Relaxed structures: C2/m AlNbO4(001) on Pnma SrV2O6(100)

2 cells of AlNbO4(001) on 1 of SrV2O6(100), with [010] along [010]; the film is strained by +3.5% and −2.9% in the plane and −0.1% along its normal. The learned potential PET-MAD placed the film on the substrate, for up to three pairs of terminations. DFT then relaxed up to 6 Å on each side of the interface, with the rest of the substrate held and the rest of the film rigid, and the same atoms of each slab alone.

The interface (12 Al, 12 Nb, 96 O, 8 Sr and 16 V atoms), relaxed in r2SCAN+rVV10:
144
Lattice="3.6458 0 0 0 12.5364 0 0 0 56" pbc="T T F"
O 2.731 7.79 7.552
V 2.733 8.053 9.101
O 2.732 9.717 9.395
O 0.909 7.604 9.527
O 2.734 0.281 10.166
Sr 0.91 11.001 10.491
O 2.733 7.029 10.98
O 2.738 2.771 11.19
V 0.913 7.399 11.442
V 2.734 1.184 11.557
O 0.915 8.892 12.037
O 0.911 0.877 12.08
O 2.733 11.16 12.326
Sr 2.733 4.689 12.801
O 0.912 6.295 12.762
O 2.733 1.16 13.635
O 0.911 3.212 13.732
V 0.909 1.587 13.994
V 2.734 10.917 13.959
O 2.735 9.302 14.28
O 0.912 11.394 14.286
O 2.734 5.989 14.957
Sr 0.911 7.787 15.228
O 0.911 1.328 15.643
O 2.734 11.711 15.839
O 2.734 3.578 16.057
V 0.911 11.422 16.32
V 2.734 5.154 16.429
O 0.911 9.846 16.692
O 0.911 5.443 16.911
O 2.734 7.596 17.106
Sr 2.734 1.518 17.521
O 0.911 12.257 17.792
O 0.911 3.062 18.526
O 2.734 5.152 18.477
V 0.911 4.686 18.821
V 2.734 7.85 18.759
O 0.911 7.384 19.104
O 2.734 9.475 19.055
O 2.734 0.279 19.788
Sr 0.911 11.018 20.06
O 0.911 4.941 20.474
O 2.734 7.093 20.67
O 2.734 2.69 20.889
V 0.911 7.383 21.151
V 2.734 1.114 21.261
O 0.911 8.958 21.524
O 0.911 0.825 21.742
O 2.734 11.209 21.938
Sr 2.734 4.75 22.353
O 0.911 6.547 22.624
O 2.734 1.12 23.307
O 0.911 3.219 23.308
V 0.911 1.607 23.643
V 2.735 10.987 23.589
O 2.735 9.36 23.859
O 0.912 11.426 23.947
Sr 0.912 7.891 24.737
O 2.735 6.256 24.78
O 0.912 1.396 25.285
O 2.735 3.642 25.5
O 2.735 11.689 25.519
V 0.912 11.374 26.034
V 2.736 5.14 26.078
O 0.912 9.784 26.377
O 0.912 5.514 26.556
Sr 2.735 1.502 27.158
O 0.912 12.264 27.434
O 2.735 4.989 27.989
O 0.912 2.908 28.187
V 0.913 4.569 28.395
O 0.914 4.951 29.95
O 2.739 0.685 31.603
O 0.916 7.012 31.706
O 0.916 10.945 31.703
O 0.915 2.918 31.779
O 2.738 4.607 31.844
O 2.739 9.317 31.795
Al 0.915 5.139 31.917
Al 2.739 11.408 31.971
Nb 2.738 2.437 32.26
Nb 0.916 8.77 32.259
O 0.916 5.187 33.749
O 2.739 11.465 33.768
O 2.739 2.31 34.047
O 0.916 8.671 34.047
Nb 0.916 5.069 35.531
Nb 2.739 11.34 35.556
O 2.739 4.462 35.738
O 0.916 10.746 35.769
Al 2.739 2.459 35.884
Al 0.916 8.729 35.887
O 2.739 0.592 36.135
O 0.916 2.863 36.102
O 0.916 6.863 36.116
O 2.739 9.135 36.106
O 0.917 4.882 37.825
O 2.74 11.151 37.825
O 2.739 2.597 37.853
O 0.916 8.865 37.853
Al 0.916 3.017 38.063
Al 2.739 9.285 38.063
O 0.916 0.986 38.239
O 2.739 7.254 38.239
Nb 2.74 0.386 38.44
Nb 0.917 6.654 38.44
O 0.914 3.174 39.887
O 2.737 9.442 39.887
O 2.74 0.238 40.23
O 0.917 6.506 40.23
Nb 0.915 3.021 41.675
Nb 2.738 9.289 41.675
O 2.738 2.428 41.878
O 0.915 8.696 41.878
Al 2.738 0.391 42.053
Al 0.915 6.659 42.053
O 0.916 0.816 42.261
O 0.917 4.794 42.291
O 2.739 7.084 42.261
O 2.74 11.062 42.291
O 2.739 0.553 44.011
O 0.916 2.818 43.999
O 0.916 6.821 44.011
O 2.739 9.086 43.999
Al 0.916 0.956 44.238
Al 2.739 7.224 44.238
O 2.739 5.209 44.354
O 0.916 11.477 44.354
Nb 0.915 4.609 44.561
Nb 2.738 10.877 44.561
O 0.913 1.049 46.089
O 2.736 7.317 46.089
O 0.915 4.495 46.345
O 2.738 10.763 46.345
Nb 0.913 0.948 47.88
Nb 2.736 7.216 47.88
Al 0.914 4.548 48.139
Al 2.737 10.816 48.139
O 2.737 0.393 48.321
O 0.914 6.661 48.321
O 2.738 5.02 48.396
O 0.915 11.288 48.396
O 0.913 2.714 48.452
O 2.736 8.982 48.452

The strained slab of C2/m AlNbO4(001) alone (12 Al, 12 Nb and 48 O atoms), relaxed in r2SCAN+rVV10:
72
Lattice="3.6458 0 0 0 12.5364 0 0 0 30.24" pbc="T T F"
O 2.74 0.711 6.728
O 0.916 6.979 6.728
O 2.74 4.67 6.782
O 0.917 10.938 6.781
O 0.917 3.033 6.858
O 2.74 9.302 6.858
Al 0.917 5.14 7.037
Al 2.74 11.409 7.037
Nb 2.74 2.476 7.299
Nb 0.917 8.745 7.299
O 0.917 5.191 8.835
O 2.74 11.459 8.835
O 2.74 2.378 9.091
O 0.917 8.646 9.091
Nb 0.918 5.077 10.618
Nb 2.741 11.345 10.618
O 2.74 4.477 10.824
O 0.918 10.745 10.824
Al 2.74 2.469 10.937
Al 0.918 8.737 10.937
O 2.741 0.604 11.187
O 0.917 2.872 11.163
O 0.918 6.872 11.187
O 2.741 9.14 11.163
O 2.741 2.608 12.915
O 0.919 4.893 12.888
O 0.918 8.876 12.915
O 2.742 11.161 12.888
Al 0.918 3.027 13.126
Al 2.741 9.296 13.126
O 0.918 0.997 13.302
O 2.741 7.265 13.302
Nb 2.742 0.397 13.503
Nb 0.919 6.665 13.503
O 0.916 3.184 14.949
O 2.739 9.453 14.949
O 2.742 0.248 15.292
O 0.919 6.517 15.292
Nb 0.917 3.032 16.738
Nb 2.74 9.3 16.738
O 2.74 2.439 16.94
O 0.917 8.707 16.94
Al 2.74 0.401 17.116
Al 0.917 6.67 17.116
O 0.918 0.827 17.323
O 2.741 7.095 17.323
O 0.919 4.805 17.354
O 2.742 11.073 17.354
O 2.74 0.564 19.074
O 0.918 2.829 19.061
O 0.918 6.832 19.074
O 2.741 9.097 19.061
Al 0.918 0.967 19.301
Al 2.741 7.235 19.301
O 2.741 5.22 19.417
O 0.918 11.488 19.417
Nb 0.917 4.62 19.624
Nb 2.74 10.888 19.624
O 0.915 1.06 21.151
O 2.738 7.328 21.151
O 0.918 4.505 21.408
O 2.74 10.774 21.408
Nb 0.915 0.959 22.943
Nb 2.738 7.227 22.943
Al 0.916 4.559 23.201
Al 2.739 10.827 23.201
O 2.739 0.404 23.384
O 0.916 6.672 23.384
O 0.915 2.725 23.515
O 2.74 5.031 23.459
O 2.738 8.993 23.515
O 0.917 11.299 23.459
